Relaxed point defects in CoLi5N3 (Pmmn)

Each is one defect in a periodic cell, named by the atoms that it adds and removes. Nearby atoms may have rearranged, and its site needn't be the most stable one. Unless it was free, the lattice is the bulk crystal's, which may come from another functional.

One N vacancy (Co16Li80N47, net moment 1 μB), relaxed in r2SCAN:
143
Lattice="6.6638 0 -9.5198 -6.6725 -10.0777 -0.0061 -20.0264 -20.1555 -9.5444" pbc="T T T"
Co -13.363 -20.116 -18.867
N -16.619 -25.194 -18.262
Li -18.185 -25.194 -16.863
Li -16.643 -23.46 -16.764
Li -9.971 -16.851 -16.758
Li -15.006 -21.814 -16.583
Li -11.651 -18.484 -16.602
Li -13.362 -20.116 -16.498
N -18.359 -26.748 -15.562
N -15.026 -23.626 -15.537
N -15.024 -20.152 -15.143
N -11.687 -20.146 -15.14
Co -18.369 -25.194 -14.508
Co -8.357 -15.117 -14.505
Li -20.03 -26.967 -14.358
Li -16.695 -23.424 -14.408
Li -10.023 -16.887 -14.402
Li -6.69 -13.356 -14.389
Li -21.7 -28.456 -14.22
Li -15.023 -21.936 -14.206
Li -11.688 -18.379 -14.206
Li -5.017 -11.859 -14.2
Co -16.694 -20.156 -14.109
Co -13.357 -20.156 -14.104
Co -3.348 -10.077 -14.097
N -20.018 -25.194 -13.462
N -10.04 -15.117 -13.458
N -6.741 -15.117 -13.42
N -16.693 -21.713 -13.08
N -13.358 -21.705 -13.072
N -13.357 -18.598 -13.08
N -10.021 -18.598 -13.074
Li -8.315 -15.117 -12.155
Li -18.372 -25.194 -12.118
Li -20.024 -23.502 -11.987
Li -16.703 -23.522 -12.003
Li -13.352 -16.808 -11.98
Li -10.03 -16.789 -11.997
Li -6.689 -13.44 -12.013
Li -0.017 -6.715 -12.007
Li -18.361 -21.841 -11.839
Li -15.028 -21.833 -11.822
Li -15.025 -18.469 -11.837
Li -11.689 -18.47 -11.833
Li -5.011 -11.761 -11.82
Li -1.683 -8.4 -11.81
Li -16.694 -20.156 -11.747
Li -13.355 -20.154 -11.74
Li -3.349 -10.077 -11.735
N -21.672 -26.771 -10.762
N -18.377 -23.616 -10.765
N -11.705 -16.695 -10.759
N -8.368 -16.683 -10.718
N -8.368 -13.55 -10.718
N -5.005 -13.547 -10.732
N -15.019 -20.178 -10.374
N -18.36 -20.132 -10.378
N -5.014 -10.101 -10.366
N -1.674 -10.055 -10.362
Co -8.699 -15.117 -9.883
Co 2 -5.039 -9.907
Co -21.653 -25.194 -9.758
Co -11.727 -15.117 -9.76
Li -6.684 -13.414 -9.664
Li -0.011 -6.742 -9.658
Li -23.285 -27.052 -9.631
Li -20.025 -23.4 -9.625
Li -10.102 -16.976 -9.608
Li -13.352 -16.911 -9.619
Li -10.102 -13.257 -9.608
Li 3.405 -3.181 -9.606
Li -25.03 -28.429 -9.442
Li -18.392 -21.888 -9.441
Co -16.69 -20.154 -9.352
Li -14.988 -18.419 -9.441
Li -11.719 -18.423 -9.435
Li -8.352 -11.882 -9.423
Li -5.013 -11.882 -9.424
Li -1.68 -8.274 -9.417
Li 5.03 -1.736 -9.422
Co -6.682 -10.117 -9.335
Co -3.345 -10.079 -9.34
N -13.354 -15.117 -8.695
N -10.115 -15.117 -8.711
N -20.026 -21.666 -8.316
N -16.71 -21.699 -8.317
N -16.669 -18.607 -8.32
N -13.354 -18.645 -8.31
N -6.68 -11.678 -8.304
N -3.324 -11.627 -8.307
N -3.365 -8.534 -8.304
N -0.007 -8.477 -8.298
Li -21.654 -25.194 -7.357
Li -11.72 -15.117 -7.382
Li -8.532 -15.117 -7.306
Li -20.021 -23.489 -7.23
Li -13.348 -16.822 -7.223
Li -10.067 -13.375 -7.214
Li -3.395 -6.78 -7.208
Li -18.38 -21.808 -7.054
Li -14.998 -18.497 -7.058
Li -6.677 -13.261 -7.072
Li -8.39 -11.751 -7.071
Li -4.97 -11.749 -7.07
Li -1.717 -8.404 -7.065
Li -0.004 -6.895 -7.066
Li -16.687 -20.154 -6.98
Li -6.681 -10.117 -6.966
Li -3.342 -10.079 -6.968
Li -5.035 -8.425 -7.042
N -15.018 -16.685 -6.012
N -11.688 -16.714 -6
N -8.343 -13.56 -6.022
N -11.688 -13.52 -6
N -1.671 -6.595 -6.016
N 1.667 -3.485 -6.017
N -8.343 -10.081 -5.611
N -5.005 -10.087 -5.607
Co -11.676 -15.117 -5.075
Co -1.665 -5.039 -4.951
Li -13.354 -16.878 -4.869
Li -10.009 -13.353 -4.865
Li -3.337 -6.803 -4.859
Li -0.003 -3.266 -4.814
Li -15.014 -18.374 -4.68
Li -8.347 -11.855 -4.681
Li -5.008 -8.297 -4.674
Li 1.666 -1.776 -4.668
Co -6.676 -10.078 -4.572
N -3.286 -5.039 -3.901
N -10.01 -11.629 -3.547
N -6.676 -11.635 -3.547
N -6.677 -8.528 -3.54
N -3.337 -8.527 -3.541
Li -11.719 -15.117 -2.717
Li -1.645 -5.039 -2.57
Li -9.991 -13.46 -2.478
Li -3.318 -6.695 -2.472
Li -8.344 -11.764 -2.305
Li -5.003 -8.394 -2.294
Li -6.674 -10.08 -2.208
N -4.996 -6.609 -1.206
N -1.646 -3.462 -1.218
